Relaxed surfaces of Ba4IrO6 (R-3c)

Miller indices refer to the conventional cell with roughly a = 10.3 Å, c = 12.7 Å. A slab's termination, or an adsorbate's site, needn't be the most stable one. Unless it was free, the lattice is the bulk crystal's, which may come from another functional.

A (11-23) slab (64 Ba, 16 Ir and 96 O atoms), relaxed in r2SCAN with the first 62 atoms held:
176
Lattice="14.4889 0 0 -0.1739 16.231 0 0 0 28.8584" pbc="T T F"
Ba 5.364 10.647 12.389
Ba 12.609 10.647 12.389
O 3.115 6.936 12.727
O 10.359 6.936 12.727
O 1.708 4.403 12.923
O 8.953 4.403 12.923
O 6.752 14.841 12.887
O 13.997 14.841 12.887
O 0.606 1.43 13.138
O 7.851 1.43 13.138
Ir 3.649 5 13.189
Ir 10.894 5 13.189
O 6.693 8.57 13.241
O 13.937 8.57 13.241
O 5.591 5.597 13.456
O 12.835 5.597 13.456
O 0.373 11.391 13.491
O 7.617 11.391 13.491
O 4.184 3.065 13.651
O 11.429 3.065 13.651
Ba 1.76 15.585 13.99
Ba 9.005 15.585 13.99
Ba 5.535 0.617 14.445
Ba 12.779 0.617 14.445
Ba 0.866 6.583 14.437
Ba 8.11 6.583 14.437
O 4.014 14.344 14.421
O 11.258 14.344 14.421
O 1.925 9.217 14.641
O 9.169 9.217 14.641
Ir -0.018 9.881 14.82
Ir 7.227 9.881 14.82
Ba 2.726 11.902 14.755
Ba 9.971 11.902 14.755
Ba 4.483 7.861 14.884
Ba 11.727 7.861 14.884
O 5.284 10.545 14.999
O 12.529 10.545 14.999
Ba 1.848 2.914 15.194
Ba 9.093 2.914 15.194
O 3.195 5.419 15.218
O 10.44 5.419 15.218
Ba 6.343 13.18 15.202
Ba 13.588 13.18 15.202
Ba 5.448 4.178 15.649
Ba 12.693 4.178 15.649
O 3.199 0.467 15.988
O 10.443 0.467 15.988
O 6.836 8.372 16.148
O 14.081 8.372 16.148
O 1.618 14.166 16.183
O 8.863 14.166 16.183
O 0.516 11.193 16.398
O 7.761 11.193 16.398
Ir 3.56 14.763 16.45
Ir 10.804 14.763 16.45
O 6.777 2.102 16.502
O 14.021 2.102 16.502
O 5.501 15.36 16.717
O 12.745 15.36 16.717
O 0.457 4.922 16.752
O 7.701 4.922 16.752
O 6.405 4.809 7.578
O 13.65 4.809 7.578
O 4.222 10.954 7.96
O 11.466 10.954 7.96
Ba 5.07 13.295 8.112
Ba 12.314 13.295 8.112
O 1.667 5.897 8.228
O 8.911 5.897 8.228
Ba 3.947 4.503 8.309
Ba 11.192 4.503 8.309
Ba 2.858 8.788 8.324
Ba 10.102 8.789 8.324
Ir 7.039 6.343 8.395
Ir 14.283 6.343 8.396
O 5.236 7.055 8.574
O 12.48 7.055 8.574
Ba 5.914 1.187 8.88
Ba 13.158 1.187 8.88
O 3.623 1.933 8.852
O 10.867 1.933 8.852
Ba 6.41 9.898 8.867
Ba 13.654 9.898 8.867
Ba 1.892 16.02 9.004
Ba 9.137 16.02 9.003
O 3.052 13.495 9.397
O 10.296 13.495 9.397
O 1.596 10.753 9.598
O 8.841 10.753 9.598
O 0.413 7.771 9.674
O 7.658 7.771 9.674
O 6.636 15.173 9.773
O 13.881 15.173 9.773
Ir 3.565 11.442 9.927
Ir 10.81 11.442 9.927
O 5.602 12.092 10.214
O 12.847 12.092 10.214
O 0.594 1.748 10.3
O 7.838 1.748 10.3
O 4.123 9.437 10.429
O 11.368 9.437 10.429
Ba 1.788 5.807 10.863
Ba 9.032 5.807 10.863
Ba 0.863 13.054 10.997
Ba 8.108 13.054 10.997
O 4.094 4.682 11.058
O 11.338 4.682 11.058
Ba 5.338 7.128 11.295
Ba 12.582 7.128 11.295
O 1.952 15.698 11.414
O 9.196 15.698 11.414
Ir 0.111 0.155 11.53
Ir 7.355 0.155 11.53
Ba 2.947 2.156 11.481
Ba 10.192 2.156 11.481
O 5.423 0.848 11.552
O 12.667 0.848 11.552
Ba 4.486 14.379 11.614
Ba 11.731 14.379 11.614
Ba 6.444 3.325 12.037
Ba 13.689 3.325 12.037
Ba 1.788 9.465 11.989
Ba 9.033 9.465 11.989
O 3.088 11.878 11.961
O 10.333 11.878 11.961
O 4.134 12.873 16.939
O 11.378 12.873 16.939
Ba 1.705 9.171 17.29
Ba 8.949 9.171 17.29
Ba 0.859 0.048 17.689
Ba 8.104 0.048 17.689
Ba 5.385 10.4 17.722
Ba 12.629 10.4 17.722
O 3.979 7.849 17.777
O 11.223 7.849 17.777
Ba 4.505 1.426 18.113
Ba 11.75 1.426 18.113
Ir -0.012 3.358 18.06
Ir 7.233 3.358 18.06
O 1.996 2.641 18.16
O 9.241 2.641 18.16
O 5.259 4.053 18.155
O 12.503 4.053 18.155
Ba 2.739 5.288 18.202
Ba 9.984 5.288 18.202
O 3.212 15.167 18.289
O 10.456 15.167 18.289
Ba 1.678 12.76 18.509
Ba 8.923 12.76 18.509
Ba 6.377 6.464 18.832
Ba 13.621 6.464 18.832
O 6.769 1.852 19.32
O 14.013 1.852 19.32
Ba 5.387 13.722 19.312
Ba 12.632 13.722 19.312
O 1.588 7.718 19.418
O 8.833 7.718 19.418
O 6.892 11.481 19.42
O 14.136 11.481 19.42
O 0.235 14.583 19.424
O 7.479 14.583 19.424
O 3 10.068 19.531
O 10.245 10.068 19.531
O 0.557 4.504 19.615
O 7.801 4.504 19.615
Ir 3.589 8.229 19.644
Ir 10.834 8.229 19.644
O 5.497 8.752 19.898
O 12.742 8.752 19.898
O 3.976 6.527 20.256
O 11.22 6.527 20.256
Ba 1.308 2.539 20.658
Ba 8.552 2.539 20.658
Ba 0.356 9.654 20.773
Ba 7.6 9.654 20.773

A (21-31) slab (64 Ba, 16 Ir and 96 O atoms, net moment 1.1 μB), relaxed in r2SCAN with the first 62 atoms held:
176
Lattice="14.4889 0 0 0.1621 16.2206 0 0 0 28.9254" pbc="T T F"
O 1.797 14.379 12.227
O 9.041 14.379 12.227
Ba 5.439 0.819 12.417
Ba 12.684 0.819 12.417
O 5.297 3.426 12.58
O 12.542 3.426 12.58
Ba 5.437 6.138 12.733
Ba 12.682 6.138 12.733
O 3.121 7.672 12.857
O 10.366 7.672 12.857
Ir 7.239 3.285 13.218
Ir 14.483 3.285 13.218
Ba 6.483 13.376 13.173
Ba 13.728 13.376 13.173
Ba 0.911 9.415 13.264
Ba 8.156 9.415 13.264
O 4.274 15.119 13.58
O 11.518 15.119 13.58
Ba 1.795 0.433 13.703
Ba 9.04 0.433 13.703
O 1.935 3.145 13.857
O 9.18 3.145 13.857
Ba 1.793 5.752 14.019
Ba 9.038 5.752 14.019
O 5.598 8.413 14.209
O 12.842 8.413 14.209
O 3.265 10.127 14.426
O 10.509 10.127 14.426
O 6.704 1.763 14.5
O 13.948 1.763 14.5
Ba 2.856 12.976 14.467
Ba 10.1 12.976 14.467
O 6.784 4.668 14.761
O 14.029 4.668 14.761
Ir 3.655 8.162 14.85
Ir 10.9 8.162 14.85
O 0.526 11.656 14.938
O 7.771 11.656 14.938
Ba 4.455 3.348 15.232
Ba 11.699 3.348 15.232
O 0.607 14.561 15.199
O 7.851 14.561 15.199
O 4.046 6.197 15.274
O 11.29 6.197 15.274
O 1.713 7.911 15.49
O 8.957 7.911 15.49
Ba 5.518 10.572 15.68
Ba 12.762 10.572 15.68
O 5.376 13.179 15.842
O 12.62 13.179 15.842
Ba 5.515 15.891 15.996
Ba 12.76 15.891 15.996
O 3.037 1.205 16.119
O 10.282 1.205 16.119
Ba 6.399 6.909 16.436
Ba 13.644 6.909 16.436
Ba 0.827 2.948 16.526
Ba 8.072 2.948 16.526
Ir 7.317 13.039 16.481
Ir 14.561 13.039 16.481
O 4.189 8.652 16.842
O 11.434 8.652 16.842
Ba 12.972 7.795 7.661
Ba 5.333 7.962 7.858
Ba 9.837 9.462 8.231
O 12.9 5.443 8.415
O 5.652 5.46 8.518
O 10.633 6.91 8.54
O 3.343 6.733 8.594
O 7.659 8.407 8.63
Ba 4.386 0.465 8.72
Ba 11.596 0.486 8.727
O 6.638 0.99 8.688
O 0.44 8.465 8.71
O 13.833 1.015 8.794
Ir 3.847 4.929 8.81
Ir 11.078 5.035 8.756
O 7.759 11.182 8.78
O 0.246 11.265 8.844
O 4.304 3.079 9.113
O 11.497 3.195 9.059
O 2.041 4.493 9.238
O 9.28 4.603 9.182
O 12.364 9.882 9.25
O 5.277 10.008 9.414
Ba 6.867 3.4 9.491
Ba 5.459 12.588 9.52
Ba 14.1 3.438 9.566
Ba 12.62 12.592 9.576
O 3.337 14.305 9.603
O 10.495 14.323 9.583
Ir 7.187 9.806 10.023
Ir 14.376 9.819 10.007
Ba 1.005 15.902 10.141
Ba 8.23 15.907 10.12
Ba 8.669 6.813 10.383
Ba 1.562 6.968 10.351
Ba 1.878 12.298 10.501
Ba 9.113 12.355 10.635
O 9.158 9.654 10.659
O 1.738 9.747 10.784
O 5.778 14.855 10.901
O 12.957 14.872 10.906
O 3.214 0.428 11.195
O 10.443 0.458 11.181
O 6.652 8.37 11.247
O 13.857 8.363 11.239
Ba 2.806 3.111 11.329
Ba 10.036 3.129 11.31
O 6.833 11.228 11.465
O 13.989 11.251 11.469
Ir 3.775 14.654 11.564
Ir 10.994 14.674 11.564
O 7.741 1.886 11.742
O 0.504 1.869 11.758
O 0.511 4.78 11.95
O 7.772 4.785 11.933
Ba 11.683 9.738 11.907
Ba 4.392 9.766 11.891
O 4.108 12.68 11.909
O 11.325 12.69 11.952
Ba 1.905 10.139 16.998
Ba 9.137 10.104 17.007
O 2.088 12.903 17.134
O 9.304 12.874 17.139
Ba 1.814 15.506 17.264
Ba 9.098 15.486 17.308
O 5.522 1.899 17.552
O 12.771 1.949 17.567
O 10.441 3.649 17.748
Ba 10.115 6.541 17.739
Ba 2.904 6.556 17.722
O 3.223 3.663 17.77
O 6.717 11.51 17.807
O 13.95 11.509 17.815
Ir 10.753 1.674 18.102
O 0.429 5.028 18.087
O 7.692 5.17 18.062
O 6.839 14.433 18.082
O 14.098 14.424 18.106
Ir 3.537 1.64 18.178
Ba 4.521 12.999 18.329
Ba 11.76 13.053 18.303
O 11.366 15.853 18.366
O 7.949 8.044 18.52
O 0.653 8.141 18.55
O 8.66 1.494 18.716
O 4.036 15.734 18.723
O 1.469 1.401 18.994
O 5.476 6.642 18.972
O 12.718 6.783 18.962
Ba 5.41 4.082 19.165
Ba 12.615 4.188 19.184
Ba 5.616 9.341 19.303
Ba 12.799 9.462 19.324
Ba 6.303 0.447 19.406
O 3.174 10.833 19.402
O 10.402 10.822 19.387
Ba 13.208 0.42 19.53
Ba 0.994 12.395 19.638
Ir 7.394 6.394 19.682
Ir 0.14 6.616 19.663
Ba 8.265 12.352 19.679
O 11.285 2.084 20.003
Ba 1.901 3.97 20.086
O 4.125 2.023 20.219
Ba 9.154 3.662 20.192
O 9.315 6.256 20.227
O 2.094 6.506 20.213
Ba 2.708 0.255 20.741
Ba 9.195 8.913 20.75
O 7.343 10.423 20.754
O 14.583 10.501 20.771
O 14.227 5.246 20.883
Ba 1.996 9.054 20.87
O 6.954 5.093 20.96
